Relaxed surfaces of CaMoO4 (I41/a)

Miller indices refer to the conventional cell with roughly a = 5.2 Å, c = 11.4 Å. A slab's termination, or an adsorbate's site, needn't be the most stable one. Unless it was free, the lattice is the bulk crystal's, which may come from another functional.

A (001) slab with H added as an adsorbate (4 Ca, 1 H, 4 Mo and 16 O atoms, net moment 1 μB), relaxed in r2SCAN+U with the first 8 atoms held:
25
Lattice="5.2282 0 0 0 5.2282 0 0 0 25.4799" pbc="T T F"
O 3.487 2.77 6.302
O 1.736 5.077 6.302
Ca 5.227 1.31 7.331
Mo 2.612 3.924 7.282
O 1.326 3.027 8.185
O 3.899 4.82 8.184
O 1.352 0.46 9.114
O 3.875 2.158 9.114
Mo 2.61 1.314 10.048
Ca 5.223 3.925 10.06
O 3.431 0.084 11.027
O 1.79 2.547 11.027
O 0.825 0.023 11.94
O 4.403 2.607 11.952
Mo 0 1.31 12.863
Ca 2.597 3.937 12.892
O 4.01 0.506 13.857
O 1.196 2.124 13.877
O 3.732 3.114 15.039
O 1.579 4.682 14.982
H 2.988 3.726 15.277
Ca 2.67 1.22 15.807
Mo 0.161 3.882 15.906
O 0.966 2.547 16.745
O 4.438 5.143 16.711

A (001) slab with H added as an adsorbate (4 Ca, 1 H, 4 Mo and 16 O atoms, net moment 1 μB), relaxed in r2SCAN+U with the first 8 atoms held:
25
Lattice="5.2282 0 0 0 5.2282 0 0 0 25.4799" pbc="T T F"
O 3.487 2.77 6.302
O 1.736 5.077 6.302
Ca 5.227 1.31 7.331
Mo 2.612 3.924 7.282
O 1.326 3.027 8.185
O 3.899 4.82 8.184
O 1.352 0.46 9.114
O 3.875 2.158 9.114
Mo 2.612 1.31 10.048
Ca 5.227 3.923 10.059
O 3.436 0.083 11.03
O 1.789 2.538 11.03
O 0.825 0.003 11.946
O 4.4 2.609 11.944
Mo 5.227 1.306 12.851
Ca 2.615 3.923 12.891
O 4.021 0.518 13.868
O 1.205 2.096 13.865
O 3.599 3.221 15.057
O 1.626 4.628 15.058
H 2.602 3.93 15.204
Ca 2.612 1.311 15.825
Mo 5.223 3.924 15.887
O 4.419 0.027 16.723
O 0.805 2.595 16.72

A (001) slab with H added as an adsorbate (4 Ca, 1 H, 4 Mo and 16 O atoms, net moment 1 μB), relaxed in r2SCAN+U with the first 8 atoms held:
25
Lattice="5.2282 0 0 0 5.2282 0 0 0 25.4799" pbc="T T F"
O 3.487 2.77 6.302
O 1.736 5.077 6.302
Ca 5.227 1.31 7.331
Mo 2.612 3.924 7.282
O 1.326 3.027 8.185
O 3.899 4.82 8.184
O 1.352 0.46 9.114
O 3.875 2.158 9.114
Mo 2.621 1.298 10.05
Ca 0.01 3.916 10.052
O 3.416 0.033 10.995
O 1.838 2.546 11.043
O 4.456 2.533 11.95
O 0.817 0.102 11.977
Ca 2.609 3.867 12.948
Mo 5.193 1.29 12.965
O 3.87 0.431 13.748
O 1.124 2.264 14.006
O 1.238 4.845 14.705
O 3.832 2.965 14.808
Ca 2.665 1.169 15.598
Mo 0.212 3.571 15.558
O 4.419 4.968 16.61
O 0.875 2.42 16.71
H 5.009 0.374 17.041

A (001) slab (4 Ca, 4 Mo and 16 O atoms), relaxed in r2SCAN+U with the first 8 atoms held:
24
Lattice="5.2282 0 0 0 5.2282 0 0 0 25.4799" pbc="T T F"
O 3.487 2.77 6.302
O 1.736 5.077 6.302
Ca 5.227 1.31 7.331
Mo 2.612 3.924 7.282
O 1.326 3.027 8.185
O 3.899 4.82 8.184
O 1.352 0.46 9.114
O 3.875 2.158 9.114
Mo 2.613 1.309 10.049
Ca 5.227 3.924 10.055
O 3.407 0.06 11.023
O 1.816 2.558 11.023
O 0.793 0.059 11.957
O 4.431 2.559 11.955
Mo 5.225 1.309 12.93
Ca 2.611 3.923 12.927
O 3.964 0.461 13.866
O 1.257 2.157 13.867
O 3.937 3.027 14.796
O 1.283 4.819 14.796
Ca 2.61 1.308 15.649
Mo 5.225 3.923 15.699
O 0.873 2.769 16.679
O 4.349 5.078 16.677
